Relaxed point defects in InGa7Mg4Te16 (P-4)

Each is one defect in a periodic cell, named by the atoms that it adds and removes. Nearby atoms may have rearranged, and its site needn't be the most stable one. Unless it was free, the lattice is the bulk crystal's, which may come from another functional.

One Te vacancy (Ga14In2Mg8Te31, charge +2), relaxed in r2SCAN:
55
Lattice="-8.8043 -8.8043 0 8.8043 -8.8043 0 0 -8.8043 11.9404" pbc="T T T"
Ga 4.39 -4.42 0.027
Te 2.137 -13.438 1.321
Te -2.146 -4.467 1.327
Te -2.157 -13.131 1.416
Te 6.398 -8.992 1.395
Te -2.402 -8.939 1.433
Te 2.113 -4.534 1.4
Te -6.403 -8.737 1.451
Te 2.431 -8.712 1.49
Mg 1.633 -11.09 2.618
Ga 7.147 -11.136 2.605
Mg -2.135 -15.461 3.004
Ga 2.256 -15.455 3.04
Mg -6.551 -11.041 3.029
Ga -2.305 -11.04 3.033
Mg -2.214 -6.698 3.082
Ga 2.185 -6.594 3.055
Te -0.113 -19.734 4.633
Te 0.144 -15.477 4.615
Te -4.462 -15.266 4.6
Te -0.184 -10.932 4.628
Te 4.304 -15.325 4.668
Te -4.325 -11.107 4.703
Te 0.112 -6.688 4.653
Ga 4.374 -17.609 5.995
Ga 0.022 -13.212 5.974
Ga 8.801 -13.234 6.008
Ga -4.462 -17.04 6.46
Te 2.362 -13.053 7.212
Te 2.089 -17.724 7.334
Te -2.277 -13.309 7.287
Te 6.481 -13.256 7.266
Te -6.515 -13.099 7.307
Te -2.16 -8.681 7.347
Te -2.111 -17.49 7.392
Te 2.046 -8.902 7.366
Ga 2.2 -19.825 8.927
Mg 2.249 -15.36 8.855
Ga 6.554 -15.356 8.893
Ga 2.243 -11.073 8.942
Mg -2.221 -11.01 8.907
Mg -2.229 -19.848 8.989
Mg -6.639 -15.336 8.983
Ga -2.139 -15.315 8.971
Te -0.165 -23.973 10.498
Te 0.116 -19.981 10.524
Te 4.291 -19.733 10.548
Te -4.264 -15.457 10.535
Te -0.027 -15.166 10.5
Te 0.108 -11.191 10.465
Te -4.521 -19.758 10.598
Te 4.503 -15.453 10.55
In -8.758 -17.584 11.875
In 0.014 -17.564 11.937
Ga -4.429 -13.189 11.869

One Te vacancy (Ga14In2Mg8Te31, charge -2), relaxed in r2SCAN:
55
Lattice="-8.8043 -8.8043 0 8.8043 -8.8043 0 0 -8.8043 11.9404" pbc="T T T"
Ga 4.445 -13.154 0
In 0.011 -8.785 0.028
Te -6.699 -8.779 1.25
Te -2.139 -13.069 1.335
Te 2.192 -13.315 1.397
Te -2.432 -8.905 1.409
Te 2.161 -4.491 1.371
Te -2.116 -4.22 1.415
Te 2.399 -8.689 1.488
Te 6.275 -8.863 1.558
Ga 2.172 -15.537 2.899
Mg -6.577 -10.958 2.949
Mg -2.242 -15.347 2.988
Ga -2.223 -11.017 2.994
Mg -2.212 -6.575 2.969
Ga 2.254 -6.547 3.04
Mg 2.264 -11.029 3.061
Ga 6.533 -10.934 3.074
Te 0.076 -15.502 4.538
Te -0.082 -19.749 4.585
Te 4.274 -15.425 4.551
Te -4.297 -11.1 4.626
Te -0.097 -10.997 4.577
Te 0.106 -6.644 4.579
Te -4.481 -15.218 4.673
Te 4.507 -11.027 4.754
Ga 0.002 -21.991 5.973
Ga -4.433 -17.505 6.042
Ga 0.088 -13.283 5.965
Ga -4.312 -8.845 6.018
Te 2.371 -13.171 7.198
Te 2.198 -17.741 7.341
Te 6.506 -13.277 7.273
Te -6.526 -13.136 7.33
Te -2.12 -17.428 7.38
Te 2.161 -8.908 7.389
Te -2.046 -8.706 7.406
Te -2.093 -13.103 7.494
Ga 2.293 -19.846 8.939
Mg 2.27 -15.375 8.872
Ga 6.679 -15.333 8.925
Mg -2.335 -19.784 8.955
Mg -6.639 -15.437 8.969
Ga -2.169 -15.303 8.952
Ga 1.547 -11.186 8.969
Mg -1.498 -10.892 9.277
Te -4.74 -19.836 10.412
Te 0.116 -19.951 10.453
Te 4.456 -19.776 10.476
Te 4.556 -15.459 10.529
Te -0.034 -15.188 10.499
Te -0.111 -24.106 10.57
Te -4.26 -15.417 10.564
In -0.404 -9.3 11.527
Ga 4.401 -13.159 11.868

One Te vacancy (Ga14In2Mg8Te31, charge -1, atomic moments summing to 0.6 μB), loosely relaxed in r2SCAN:
55
Lattice="-8.8043 -8.8043 0 8.8043 -8.8043 0 0 -8.8043 11.9404" pbc="T T T"
Ga 4.435 -13.179 0.013
In 0.012 -8.802 0.02
Te -2.156 -13.082 1.342
Te -6.583 -8.78 1.288
Te 2.168 -13.322 1.386
Te -2.426 -8.904 1.414
Te 6.415 -8.95 1.415
Te 2.129 -4.498 1.383
Te -2.11 -4.267 1.398
Te 2.409 -8.696 1.469
Ga 2.185 -15.506 2.925
Mg -2.211 -15.426 2.916
Mg -6.581 -10.979 2.987
Ga -2.241 -11.017 2.992
Mg 2.242 -11.03 3.033
Ga 6.555 -10.975 3.03
Mg -2.226 -6.588 2.999
Ga 2.236 -6.574 3.032
Te 0.078 -15.476 4.55
Te -0.103 -19.737 4.59
Te 4.26 -15.38 4.606
Te -4.46 -15.319 4.626
Te -4.293 -11.094 4.646
Te -0.112 -10.966 4.564
Te 0.105 -6.641 4.592
Te 4.506 -11.074 4.699
Ga -0.004 -21.98 5.974
Ga -4.426 -17.581 6.024
Ga 0.033 -13.229 5.951
Ga -4.34 -8.834 6.024
Te 2.172 -17.718 7.343
Te 6.505 -13.28 7.293
Te -6.506 -13.111 7.287
Te 2.27 -13.052 7.31
Te -2.135 -17.442 7.375
Te 2.118 -8.872 7.365
Te -2.07 -8.691 7.416
Te -2.147 -13.112 7.48
Ga 2.283 -19.839 8.92
Mg -6.622 -15.379 8.94
Mg 2.247 -15.361 8.884
Ga -2.188 -15.314 8.946
Ga 6.662 -15.33 8.948
Mg -2.291 -19.79 8.961
Ga 1.738 -11.009 9.063
Mg -1.741 -10.887 9.236
Te 0.133 -19.987 10.465
Te -4.669 -19.789 10.494
Te 4.402 -19.762 10.528
Te 4.535 -15.442 10.535
Te -0.059 -15.199 10.497
Te -0.09 -24.148 10.567
Te -4.278 -15.423 10.553
In -0.138 -9.324 11.472
Ga 4.376 -13.173 11.908

One Mg vacancy (Ga14In2Mg7Te32, charge -2), relaxed in r2SCAN:
55
Lattice="-8.8043 -8.8043 0 8.8043 -8.8043 0 0 -8.8043 11.9404" pbc="T T T"
In 8.793 -8.804 -0.001
Te 2.155 -13.317 1.399
Te -2.151 -13.086 1.38
Te -2.396 -8.901 1.428
Te 6.377 -8.892 1.431
Te 2.363 -8.718 1.444
Te 2.168 -4.513 1.37
Te -2.134 -4.294 1.383
Te -6.429 -8.703 1.477
Mg -2.196 -15.377 3.002
Mg -6.574 -11.041 3.027
Ga -2.236 -11.006 3.011
Mg 2.205 -11.016 3.033
Ga 6.565 -11.006 3.017
Mg -2.23 -6.601 3.007
Ga 2.249 -6.598 2.992
Ga 2.245 -15.392 3.054
Te -0.104 -19.73 4.597
Te -4.486 -15.353 4.635
Te 0.114 -15.427 4.605
Te -0.119 -10.947 4.593
Te 0.118 -6.635 4.568
Te 4.319 -15.357 4.669
Te -4.295 -11.08 4.654
Te 4.499 -11.099 4.664
Ga -0.004 -21.997 5.972
Ga -4.403 -17.62 6.011
Ga 0.066 -13.172 6.044
Ga 4.346 -17.633 6.074
Te -2.296 -13.306 7.289
Te 6.522 -13.312 7.3
Te -6.518 -13.114 7.285
Te 2.119 -8.904 7.341
Te -2.149 -17.489 7.365
Te 2.253 -13.23 7.418
Te -2.126 -8.688 7.361
Te 2.189 -17.592 7.492
Mg -2.206 -19.825 8.931
Ga 2.198 -19.78 8.852
Mg -6.585 -15.391 8.921
Ga 2.22 -11.093 8.853
Mg -2.208 -11.023 8.92
Ga 6.524 -15.386 8.979
Ga -2.136 -15.348 8.977
Te 0.064 -15.266 10.294
Te 4.382 -15.407 10.417
Te -0.098 -24.031 10.478
Te 0.124 -19.993 10.485
Te -4.521 -19.757 10.533
Te 4.284 -19.779 10.529
Te -4.284 -15.446 10.547
Te 0.121 -11.179 10.481
In -0.017 -17.52 11.851
Ga 4.425 -13.264 11.862
Ga -4.397 -13.199 11.934

One Mg vacancy (Ga14In2Mg7Te32, charge -1, atomic moments summing to 0.6 μB), relaxed in r2SCAN:
55
Lattice="-8.8043 -8.8043 0 8.8043 -8.8043 0 0 -8.8043 11.9404" pbc="T T T"
In -0.004 -17.602 0.028
Te 2.147 -13.329 1.38
Te -2.157 -13.088 1.391
Te -2.353 -8.881 1.409
Te 2.394 -8.694 1.416
Te 2.153 -4.505 1.362
Te -2.13 -4.326 1.383
Te 6.377 -8.916 1.455
Te -6.406 -8.693 1.48
Mg -2.2 -15.386 3.017
Mg -6.568 -11.034 3.018
Ga -2.207 -10.99 3.006
Mg 2.208 -11.012 2.982
Ga 6.576 -11.041 3.027
Mg -2.227 -6.608 3.04
Ga 2.246 -6.588 2.982
Ga 2.25 -15.384 3.057
Te -0.099 -19.739 4.599
Te -4.498 -15.359 4.635
Te 0.118 -15.446 4.611
Te -4.286 -11.017 4.646
Te -0.085 -10.942 4.598
Te 0.132 -6.65 4.577
Te 4.306 -15.314 4.696
Te 4.471 -11.123 4.662
Ga -8.793 -13.202 5.969
Ga 0.016 -13.186 6.016
Ga 4.395 -8.827 5.994
Ga 4.352 -17.589 6.095
Te -2.138 -17.502 7.33
Te -2.336 -13.282 7.258
Te 6.542 -13.315 7.301
Te -6.506 -13.123 7.289
Te 2.112 -8.948 7.329
Te -2.118 -8.68 7.367
Te 2.162 -17.611 7.499
Te 2.149 -13.32 7.548
Mg -2.205 -19.827 8.924
Ga 2.205 -19.804 8.865
Mg -6.587 -15.415 8.918
Ga -2.179 -15.347 8.898
Ga 2.224 -11.074 8.905
Mg -2.215 -11.013 8.924
Ga 6.553 -15.383 8.985
Te 0.041 -15.191 10.255
Te 4.367 -15.364 10.378
Te -0.093 -24.025 10.504
Te 0.121 -19.997 10.487
Te 4.285 -19.784 10.541
Te -4.26 -15.465 10.54
Te 0.109 -11.182 10.502
Te -4.507 -19.73 10.551
In 0.033 -17.522 11.812
Ga -4.396 -13.213 11.931
Ga 4.417 -13.244 11.871

One Ga vacancy (Ga13In2Mg8Te32, charge -3), loosely relaxed in r2SCAN:
55
Lattice="-8.8043 -8.8043 0 8.8043 -8.8043 0 0 -8.8043 11.9404" pbc="T T T"
Ga -4.393 -13.193 0.011
In -0.03 -8.83 0.035
Ga 4.33 -13.07 0.086
In -8.661 -8.912 0.146
Te -2.146 -13.099 1.387
Te -2.447 -8.889 1.424
Te 6.398 -8.906 1.438
Te 2.141 -4.53 1.384
Te -2.104 -4.261 1.374
Te 2.278 -13.408 1.527
Te 2.375 -8.731 1.477
Te -6.507 -8.619 1.717
Mg 2.179 -11.122 2.973
Mg -6.554 -10.993 2.98
Ga -2.253 -11 3.014
Ga 6.565 -11.004 3.012
Ga 2.243 -6.608 3.021
Mg -2.131 -15.42 3.078
Mg -2.324 -6.549 3.055
Te 0.216 -15.313 4.418
Te 4.199 -15.441 4.502
Te -0.104 -19.765 4.594
Te -4.488 -15.337 4.642
Te -0.141 -10.887 4.589
Te 0.093 -6.651 4.556
Te -4.281 -11.134 4.678
Te 4.49 -11.08 4.659
Ga -0.121 -13.261 5.853
Ga -4.314 -8.732 5.894
Ga -4.392 -17.614 5.988
Ga 8.769 -13.208 5.951
Te 2.216 -13.103 7.215
Te 2.172 -17.709 7.278
Te -2.349 -13.292 7.329
Te 6.489 -13.344 7.298
Te -6.561 -13.12 7.313
Te -2.129 -17.493 7.357
Te 2.149 -8.889 7.365
Te -2.091 -8.712 7.376
Mg 2.224 -15.385 8.835
Mg -2.209 -19.843 8.913
Ga 2.22 -19.786 8.892
Ga -2.233 -15.36 8.939
Ga 6.659 -15.408 8.95
Ga 2.193 -11.079 8.881
Mg -2.209 -11.015 8.93
Mg -6.584 -15.384 8.991
Te 0.12 -20.01 10.477
Te -4.524 -19.766 10.526
Te 4.301 -19.68 10.508
Te 4.507 -15.424 10.517
Te -0.072 -15.266 10.461
Te 0.107 -11.227 10.462
Te -0.08 -24.099 10.568
Te -4.282 -15.364 10.594

One Ga vacancy (Ga13In2Mg8Te32, charge -2, atomic moments summing to 0.6 μB), relaxed in r2SCAN:
55
Lattice="-8.8043 -8.8043 0 8.8043 -8.8043 0 0 -8.8043 11.9404" pbc="T T T"
Ga -4.41 -13.186 0.02
In 0.018 -8.821 0.009
Ga 4.333 -13.092 0.068
In -8.622 -8.773 0.205
Te -2.155 -13.1 1.384
Te -2.39 -8.904 1.416
Te 2.117 -4.523 1.385
Te -2.121 -4.26 1.386
Te 2.258 -13.448 1.491
Te 6.449 -8.878 1.455
Te 2.4 -8.726 1.483
Te -6.22 -8.702 1.639
Mg 2.18 -11.149 2.941
Ga -2.234 -11.011 3.012
Ga 6.573 -10.997 3.018
Mg -2.342 -6.563 3.025
Ga 2.201 -6.605 3.026
Mg -2.197 -15.377 3.099
Mg -6.543 -11.044 3.053
Te 3.979 -15.662 4.248
Te 0.122 -15.358 4.473
Te -0.105 -19.74 4.61
Te 4.484 -11.075 4.635
Te -0.12 -10.918 4.581
Te 0.049 -6.642 4.568
Te -4.539 -15.324 4.658
Te -4.251 -11.188 4.697
Ga -0.101 -13.264 5.872
Ga -4.361 -8.803 5.905
Ga -4.407 -17.611 5.986
Ga 8.776 -13.198 5.963
Te 2.221 -13.103 7.239
Te 2.151 -17.713 7.297
Te 6.473 -13.338 7.279
Te -6.548 -13.113 7.307
Te -2.119 -8.684 7.347
Te -2.141 -17.491 7.352
Te -2.32 -13.252 7.355
Te 2.132 -8.893 7.361
Mg -2.218 -19.829 8.906
Ga 2.225 -19.8 8.906
Ga -2.21 -15.352 8.925
Mg 2.223 -15.384 8.861
Ga 2.196 -11.056 8.901
Mg -6.565 -15.381 8.974
Ga 6.646 -15.393 8.952
Mg -2.19 -10.974 8.963
Te 0.114 -20.005 10.471
Te -4.52 -19.754 10.536
Te 4.301 -19.682 10.528
Te 4.51 -15.424 10.536
Te -0.072 -15.24 10.474
Te 0.134 -11.128 10.53
Te -0.064 -24.028 10.557
Te -4.261 -15.366 10.573

One In vacancy (Ga14InMg8Te32, charge -3), relaxed in r2SCAN:
55
Lattice="-8.8043 -8.8043 0 8.8043 -8.8043 0 0 -8.8043 11.9404" pbc="T T T"
Ga 4.4 -13.212 0.034
In -0.002 -8.802 0.025
Te 6.615 -8.964 1.32
Te -6.636 -8.66 1.325
Te 2.165 -13.317 1.434
Te -2.164 -13.12 1.395
Te -2.45 -8.915 1.411
Te 2.434 -8.694 1.432
Te 2.15 -4.485 1.386
Te -2.177 -4.294 1.445
Mg -2.202 -15.562 2.896
Mg -6.598 -10.859 2.907
Ga 2.287 -15.539 2.953
Ga -2.272 -11.025 3.001
Mg 2.25 -11.01 3.022
Ga 6.516 -10.879 2.96
Mg -2.24 -6.611 3.019
Ga 2.281 -6.574 3.004
Te -0.108 -19.779 4.537
Te 0.112 -15.442 4.539
Te -4.445 -15.333 4.625
Te -4.343 -11.064 4.637
Te -0.122 -10.942 4.557
Te 0.135 -6.667 4.563
Te 4.31 -15.352 4.676
Te 4.502 -11.062 4.689
Ga -0.009 -13.223 5.927
Ga 0.007 -4.382 5.935
Ga -4.43 -17.59 6.02
Ga 4.431 -17.612 6.031
Te 2.278 -13.118 7.244
Te -2.278 -13.256 7.305
Te 6.524 -13.308 7.252
Te -6.528 -13.152 7.312
Te 2.125 -17.731 7.363
Te -2.134 -17.486 7.367
Te 2.141 -8.911 7.386
Te -2.145 -8.696 7.412
Mg -2.188 -19.854 8.907
Ga 2.242 -19.87 8.932
Mg 2.209 -15.367 8.912
Ga -2.212 -15.342 8.929
Mg -6.758 -15.405 9.034
Ga 6.742 -15.318 8.989
Ga 2.086 -11.093 8.965
Mg -2.029 -11.015 9.041
Te 0.125 -20.008 10.504
Te -4.501 -19.789 10.48
Te 4.336 -19.782 10.544
Te -4.31 -15.438 10.533
Te 4.518 -15.418 10.5
Te -0.099 -15.201 10.51
Te -0.146 -24.209 10.626
Te 0.183 -11.007 10.613
Ga 4.399 -13.195 11.914

One In vacancy (Ga14InMg8Te32, charge -2, atomic moments summing to 0.6 μB), relaxed in r2SCAN:
55
Lattice="-8.8043 -8.8043 0 8.8043 -8.8043 0 0 -8.8043 11.9404" pbc="T T T"
Ga 4.406 -13.212 0.047
In -0.003 -8.796 0.066
Te 2.148 -13.301 1.412
Te -2.147 -13.14 1.366
Te 6.535 -9.001 1.383
Te -2.457 -8.925 1.427
Te 2.443 -8.687 1.439
Te -6.605 -8.625 1.361
Te 2.144 -4.468 1.351
Te -2.148 -4.316 1.427
Mg -2.191 -15.559 2.904
Mg -6.614 -10.86 2.896
Ga 2.267 -15.484 2.971
Ga -2.262 -11.046 2.993
Mg 2.266 -11.009 3.033
Ga 6.524 -10.949 2.993
Mg -2.249 -6.616 3.035
Ga 2.275 -6.555 2.99
Te -0.105 -19.797 4.559
Te 0.109 -15.432 4.566
Te -4.441 -15.297 4.604
Te -4.355 -11.084 4.612
Te -0.121 -10.941 4.554
Te 0.144 -6.675 4.56
Te 4.294 -15.317 4.692
Te 4.513 -11.105 4.718
Ga -8.769 -13.212 5.945
Ga -0.028 -13.204 5.942
Ga -4.387 -17.578 5.954
Ga 4.385 -17.617 5.97
Te 2.116 -17.748 7.344
Te -2.12 -17.466 7.341
Te 6.58 -13.343 7.32
Te -2.283 -13.236 7.343
Te 2.215 -13.081 7.339
Te 2.173 -8.88 7.308
Te -2.178 -8.723 7.327
Te -6.521 -13.171 7.359
Ga 2.236 -19.863 8.941
Mg -2.202 -19.819 8.895
Mg 2.225 -15.404 8.914
Ga -2.21 -15.348 8.93
Ga 2.121 -10.979 8.948
Mg -6.668 -15.443 9.019
Ga 6.716 -15.42 8.958
Mg -2.118 -10.974 9.018
Te 0.105 -19.992 10.493
Te -4.506 -19.771 10.5
Te 4.538 -15.445 10.513
Te -0.085 -15.206 10.495
Te -0.114 -24.655 10.589
Te 4.313 -19.767 10.572
Te -4.284 -15.453 10.564
Te 0.142 -10.547 10.575
Ga 4.406 -13.202 11.909

One interstitial Te atom (Ga14In2Mg8Te33, charge -2), relaxed in r2SCAN:
57
Lattice="-8.8043 -8.8043 0 8.8043 -8.8043 0 0 -8.8043 11.9404" pbc="T T T"
In -0.064 -8.789 0.01
Te -2.029 -13.269 1.161
Te 2.09 -13.166 1.238
Te 2.1 -4.445 1.243
Te -6.456 -8.578 1.334
Te -2.112 -4.317 1.328
Te 6.379 -8.913 1.421
Te 2.375 -8.65 1.421
Te -2.407 -8.958 1.503
Ga 2.238 -15.207 2.892
Ga -2.178 -11.258 2.856
Ga 2.225 -6.485 2.928
Mg -2.191 -15.407 2.981
Mg 2.223 -10.972 2.986
Ga 6.608 -11.049 2.959
Mg -6.452 -10.875 2.957
Mg -2.294 -6.598 3.062
Te -4.227 -11.959 4.282
Te -0.051 -19.716 4.501
Te 0.155 -15.438 4.535
Te -0.133 -10.98 4.532
Te -4.542 -8.995 4.483
Te -4.49 -15.343 4.594
Te 4.228 -14.848 4.552
Te 4.521 -11.168 4.603
Te 0.138 -6.589 4.551
Ga 0.027 -21.935 5.941
Ga 4.401 -8.85 5.902
Ga 0.003 -13.209 5.951
Ga -4.367 -10.066 6.951
Te -2.132 -17.454 7.289
Te -2.271 -13.274 7.29
Te 6.545 -13.194 7.271
Te 2.254 -13.109 7.348
Te -6.539 -13.015 7.338
Te 2.119 -8.929 7.265
Te -1.897 -8.455 7.343
Te 1.915 -17.702 7.572
Mg -6.555 -15.403 8.826
Mg -2.303 -10.817 8.758
Mg -2.232 -19.73 8.89
Ga -2.171 -15.342 8.894
Ga 6.737 -15.278 8.897
Ga 2.151 -10.996 8.916
Mg 2.202 -15.401 9.009
Ga 2.044 -19.787 9.075
Te 0.015 -11.13 10.435
Te 0.029 -23.938 10.48
Te -4.535 -19.744 10.516
Te -4.276 -15.427 10.5
Te 4.595 -15.42 10.481
Te -0.13 -15.171 10.549
Te -0.048 -20.043 10.602
Te 4.267 -19.731 10.553
In 8.762 -17.539 11.867
Ga -4.391 -13.166 11.903
Ga 4.412 -13.216 11.893

One interstitial Te atom (Ga14In2Mg8Te33, charge -1, atomic moments summing to 0.6 μB), relaxed in r2SCAN:
57
Lattice="-8.8043 -8.8043 0 8.8043 -8.8043 0 0 -8.8043 11.9404" pbc="T T T"
Te -2.055 -13.23 1.228
Te 2.061 -13.14 1.17
Te -6.477 -8.571 1.335
Te 2.125 -4.445 1.311
Te -2.097 -4.285 1.291
Te 6.354 -8.907 1.426
Te 2.389 -8.65 1.426
Te -2.39 -8.965 1.47
Ga 2.192 -15.162 2.838
Ga -2.19 -11.211 2.92
Mg -2.199 -15.408 3.001
Mg 2.216 -10.983 2.966
Ga 6.604 -11.041 2.954
Mg -6.468 -10.862 2.993
Mg -2.286 -6.572 2.987
Ga 2.227 -6.508 2.963
Te 4.22 -14.69 4.443
Te -4.235 -11.818 4.449
Te -4.519 -8.779 4.376
Te -0.07 -19.725 4.524
Te 0.164 -15.442 4.535
Te 0.101 -6.616 4.539
Te -4.496 -15.32 4.627
Te 4.513 -11.145 4.592
Te -0.114 -10.972 4.552
Ga 0.002 -21.97 5.923
Ga 0.014 -13.213 5.947
Ga 4.41 -8.836 5.91
Ga -4.339 -9.732 6.789
Te 6.508 -13.267 7.247
Te -2.116 -17.476 7.298
Te -2.268 -13.303 7.293
Te -6.554 -13.072 7.318
Te 2.269 -13.121 7.338
Te 2.134 -8.936 7.29
Te -1.923 -8.618 7.422
Te 1.983 -17.752 7.544
Mg -2.25 -19.783 8.868
Mg -6.547 -15.422 8.859
Ga -2.176 -15.373 8.909
Ga 6.652 -15.316 8.912
Mg -2.213 -10.964 8.879
Ga 2.181 -11.016 8.922
Ga 2.06 -19.869 9.043
Mg 2.207 -15.4 8.991
Te -0.031 -23.983 10.444
Te -4.518 -19.752 10.528
Te 4.274 -19.745 10.504
Te -4.267 -15.44 10.525
Te 4.557 -15.445 10.523
Te -0.112 -15.207 10.531
Te 0.092 -11.177 10.502
Te -0.038 -20.062 10.554
In -0.036 -17.627 11.939
In 8.735 -17.557 11.882
Ga -4.388 -13.164 11.897
Ga 4.412 -13.207 11.917

One interstitial Mg atom (Ga14In2Mg9Te32, charge +2), loosely relaxed in r2SCAN:
57
Lattice="-8.8043 -8.8043 0 8.8043 -8.8043 0 0 -8.8043 11.9404" pbc="T T T"
In 8.754 -8.8 0.013
Te 2.072 -13.353 1.314
Te -2.201 -13.098 1.347
Te -2.48 -8.905 1.339
Te 2.075 -4.528 1.335
Te -2.199 -4.264 1.318
Te 6.326 -8.899 1.398
Te -6.443 -8.712 1.424
Te 2.361 -8.717 1.369
Mg 2.276 -11.052 2.881
Ga -2.388 -10.991 2.901
Mg -2.402 -6.577 2.861
Ga 2.272 -6.62 2.914
Mg -2.273 -15.394 2.979
Ga 2.167 -15.405 2.978
Mg -6.65 -11.039 2.976
Ga 6.522 -11.005 2.963
Te -0.133 -11.102 4.388
Te 0.01 -6.504 4.387
Te -0.167 -19.717 4.546
Te 0.056 -15.492 4.562
Te -4.559 -15.311 4.632
Te 4.239 -15.311 4.615
Te -4.353 -11.103 4.625
Te 4.465 -11.104 4.618
Ga 4.25 -17.607 5.881
Mg -0.063 -8.803 5.935
Ga 4.448 -8.806 5.886
Ga -0.074 -21.917 5.98
Ga -0.054 -13.286 5.99
Te -2.364 -13.315 7.24
Te 6.425 -13.306 7.238
Te -6.566 -13.092 7.227
Te 2.254 -13.099 7.241
Te 2.033 -17.711 7.293
Te -2.149 -17.51 7.314
Te 2.251 -8.878 7.462
Te -2.365 -8.727 7.473
Mg -2.273 -19.826 8.9
Ga 2.14 -19.828 8.873
Ga -2.236 -15.384 8.883
Mg 2.18 -15.396 8.885
Mg -6.616 -15.27 8.968
Ga 6.574 -15.275 8.958
Mg -2.28 -11.139 8.986
Ga 2.141 -11.124 8.96
Te -0.135 -15.2 10.448
Te -0.133 -24.01 10.499
Te 0.053 -20.016 10.453
Te -4.571 -19.77 10.534
Te 4.203 -19.764 10.523
Te -4.307 -15.454 10.522
Te 4.477 -15.446 10.526
Te 0.051 -11.205 10.509
Ga 4.343 -22.011 11.9
In -0.049 -17.607 11.872
Ga 4.344 -13.211 11.921

One interstitial Mg atom (Ga14In2Mg9Te32, charge +1, atomic moments summing to 0.6 μB), loosely relaxed in r2SCAN:
57
Lattice="-8.8043 -8.8043 0 8.8043 -8.8043 0 0 -8.8043 11.9404" pbc="T T T"
In 8.751 -8.808 0.066
Te 2.063 -13.348 1.268
Te -2.169 -13.085 1.28
Te 2.071 -4.533 1.278
Te -2.171 -4.268 1.277
Te -2.488 -8.893 1.401
Te 2.368 -8.717 1.424
Te 6.319 -8.894 1.454
Te -6.437 -8.714 1.476
Mg 2.305 -11.089 2.895
Ga -2.414 -11.037 2.906
Ga 2.331 -6.566 2.925
Mg -2.383 -6.534 2.892
Ga 2.214 -15.353 2.985
Mg -2.254 -15.342 2.97
Mg -6.63 -11.086 2.97
Ga 6.507 -11.049 2.97
Te -0.136 -11.108 4.386
Te 0.044 -6.498 4.401
Te -0.161 -19.739 4.532
Te 0.078 -15.468 4.551
Te 4.263 -15.163 4.625
Te -4.509 -15.13 4.624
Te -4.359 -11.264 4.623
Te 4.48 -11.251 4.622
Ga 4.204 -17.618 5.743
Ga 4.444 -8.784 5.751
Ga -0.073 -21.922 5.991
Ga -0.049 -13.278 5.998
Mg -0.062 -8.805 5.959
Te 2.006 -17.72 7.285
Te -2.14 -17.508 7.272
Te -2.342 -13.315 7.28
Te 6.443 -13.314 7.274
Te -6.591 -13.092 7.28
Te 2.233 -13.087 7.285
Te -2.39 -8.729 7.431
Te 2.253 -8.893 7.453
Mg -2.29 -19.785 8.88
Ga 2.097 -19.797 8.889
Ga -2.228 -15.429 8.871
Mg 2.165 -15.427 8.874
Mg -6.628 -15.316 8.97
Ga 6.573 -15.326 8.952
Mg -2.296 -11.096 8.977
Ga 2.096 -11.088 8.983
Te -0.14 -24.041 10.509
Te 0.014 -20.002 10.48
Te -4.579 -19.756 10.525
Te 4.189 -19.757 10.517
Te -4.304 -15.461 10.516
Te 4.467 -15.46 10.517
Te -0.139 -15.227 10.458
Te 0.012 -11.204 10.543
Ga 4.351 -22.009 11.883
In -0.053 -17.608 11.928
Ga 4.354 -13.205 11.886

One interstitial Ga atom (Ga15In2Mg8Te32, charge +3), loosely relaxed in r2SCAN:
57
Lattice="-8.8043 -8.8043 0 8.8043 -8.8043 0 0 -8.8043 11.9404" pbc="T T T"
In -8.758 -8.83 0.001
Ga -4.367 -13.226 0.071
Te 2.15 -13.328 1.254
Te -2.082 -4.336 1.268
Te -2.095 -13.12 1.409
Te 6.42 -8.971 1.403
Te -2.38 -8.943 1.403
Te -6.346 -8.704 1.432
Te 2.453 -8.706 1.428
Te 2.161 -4.534 1.404
Ga 2.167 -15.357 2.889
Mg 2.101 -11.057 2.862
Ga 6.715 -11.106 2.892
Mg -2.013 -6.612 2.868
Mg -2.179 -15.456 2.982
Mg -6.545 -11.025 3.012
Ga -2.218 -11.024 3.006
Ga 2.294 -6.618 3.02
Te 4.396 -15.422 4.481
Te 4.486 -11.031 4.491
Te -0.1 -19.746 4.581
Te 0.176 -15.518 4.571
Te -4.436 -15.384 4.642
Te -0.08 -10.925 4.576
Te 0.165 -6.728 4.6
Te -4.268 -11.066 4.659
Ga -0.044 -13.225 5.81
Ga 0.115 -4.423 5.831
Ga 4.447 -13.232 5.956
Ga -4.362 -17.563 6.095
Ga -4.361 -8.874 6.092
Te -2.241 -13.31 7.25
Te 2.126 -17.74 7.303
Te -2.049 -17.515 7.317
Te -6.497 -13.146 7.267
Te 2.135 -8.963 7.313
Te -2.061 -8.682 7.325
Te 6.652 -13.282 7.418
Te 2.234 -13.174 7.4
Ga 2.255 -19.867 8.887
Mg -6.572 -15.422 8.911
Ga -2.156 -15.377 8.888
Mg -2.138 -11.039 8.903
Mg -2.168 -19.696 9.039
Mg 2.263 -15.56 9.026
Ga 6.59 -15.507 9.023
Ga 2.31 -10.947 9.005
Te -0.077 -24.034 10.498
Te 0.179 -20.019 10.489
Te 4.343 -19.767 10.492
Te -4.242 -15.493 10.495
Te -0.072 -15.225 10.486
Te 0.179 -11.224 10.486
Te -4.454 -19.766 10.624
Te 4.542 -15.495 10.631
Ga -4.362 -13.229 11.841
In 0.047 -17.624 11.935
